Relaxed structures: Fm-3m Pt(100) on R-3m NaInS2(10-14)

4 cells of Pt(100) on 1 of NaInS2(10-14), with [001] along [1-210]; the film is strained by +0.4% and −3.2% in the plane and +2.4% along its normal. The learned potential PET-MAD placed the film on the substrate, for up to three pairs of terminations. DFT then relaxed up to 6 Å on each side of the interface, with the rest of the substrate held and the rest of the film rigid, and the same atoms of each slab alone.

The interface (7 In, 7 Na, 24 Pt and 14 S atoms), relaxed in r2SCAN+rVV10:
52
Lattice="3.8076 0 0 0 7.9018 0 0 0 43.2" pbc="T T F"
S 1.908 6.941 6.982
Na 0.003 4.764 7.142
S 1.902 2.556 7.281
In 0.003 0.693 7.417
In 1.904 2.686 9.93
Na 1.904 6.601 9.891
S 0 0.837 9.953
S 0 4.488 10.022
S 1.904 2.686 12.589
Na 0 0.563 12.688
In 0 4.514 12.688
S 1.904 6.342 12.787
S 0 4.521 15.329
Na 1.904 2.398 15.428
In 1.904 6.348 15.428
S 0 0.275 15.527
S 1.904 6.355 18.069
In 0 0.281 18.168
Na 0 4.232 18.168
S 1.904 2.109 18.267
S 0 0.304 20.815
In 1.903 2.127 20.89
Na 1.903 6.07 20.931
S 3.807 3.922 21.036
Na 3.804 0.086 23.615
S 1.901 2.188 23.684
In 3.805 4.053 23.718
S 1.902 5.89 23.746
Pt 1.906 1.981 26.033
Pt 1.905 5.962 26.059
Pt 0.002 0.021 26.421
Pt 0.002 3.975 26.352
Pt 0.001 2.017 28.226
Pt 0.001 5.94 28.247
Pt 1.905 0.025 28.264
Pt 1.905 3.981 28.257
Pt 0.001 0.034 30.228
Pt 1.905 2.003 30.247
Pt 0.001 3.978 30.232
Pt 1.905 5.959 30.257
Pt 1.905 0.031 32.224
Pt 0.002 2.007 32.224
Pt 1.905 3.982 32.224
Pt 0.002 5.958 32.224
Pt 0.002 0.029 34.23
Pt 1.906 2.004 34.23
Pt 0.002 3.979 34.23
Pt 1.906 5.955 34.23
Pt 1.906 0.028 36.187
Pt 0.002 2.003 36.187
Pt 1.906 3.979 36.187
Pt 0.002 5.954 36.187

The slab of R-3m NaInS2(10-14) alone (7 In, 7 Na and 14 S atoms), relaxed in r2SCAN+rVV10:
28
Lattice="3.8076 0 0 0 7.9018 0 0 0 30.24" pbc="T T F"
S 1.908 6.941 6.676
Na 0.003 4.764 6.836
S 1.902 2.556 6.975
In 0.003 0.693 7.112
S 0 0.837 9.647
In 1.904 2.686 9.624
Na 1.904 6.601 9.585
S 0 4.488 9.716
S 1.904 2.686 12.283
Na 0 0.563 12.382
In 0 4.514 12.382
S 1.904 6.342 12.481
S 0 4.521 15.023
Na 1.904 2.398 15.122
In 1.904 6.348 15.122
S 0 0.275 15.221
S 1.904 6.355 17.763
In 0 0.281 17.862
Na 0 4.232 17.862
S 1.904 2.109 17.961
S 0 0.306 20.527
In 1.904 2.11 20.619
S 0 3.956 20.596
Na 1.904 6.094 20.656
In 0.001 4.1 23.132
S 1.903 2.24 23.269
Na 3.805 0.028 23.404
S 1.904 5.754 23.564

The strained slab of Fm-3m Pt(100) alone (24 Pt atoms), relaxed in r2SCAN+rVV10:
24
Lattice="3.8076 0 0 0 7.9018 0 0 0 23.04" pbc="T T F"
Pt 0.003 0.038 6.592
Pt 1.906 2.014 6.592
Pt 0.003 3.99 6.592
Pt 1.906 5.965 6.593
Pt 1.906 0.039 8.538
Pt 0.003 2.015 8.537
Pt 1.906 3.99 8.538
Pt 0.003 5.966 8.538
Pt 0.002 0.042 10.526
Pt 1.906 2.017 10.526
Pt 0.002 3.992 10.526
Pt 1.906 5.968 10.526
Pt 1.906 0.042 12.519
Pt 0.002 2.018 12.519
Pt 1.906 3.993 12.519
Pt 0.002 5.969 12.519
Pt 0.003 0.04 14.525
Pt 1.907 2.015 14.525
Pt 0.003 3.99 14.525
Pt 1.907 5.966 14.525
Pt 1.906 0.039 16.482
Pt 0.003 2.014 16.482
Pt 1.906 3.99 16.482
Pt 0.003 5.965 16.482
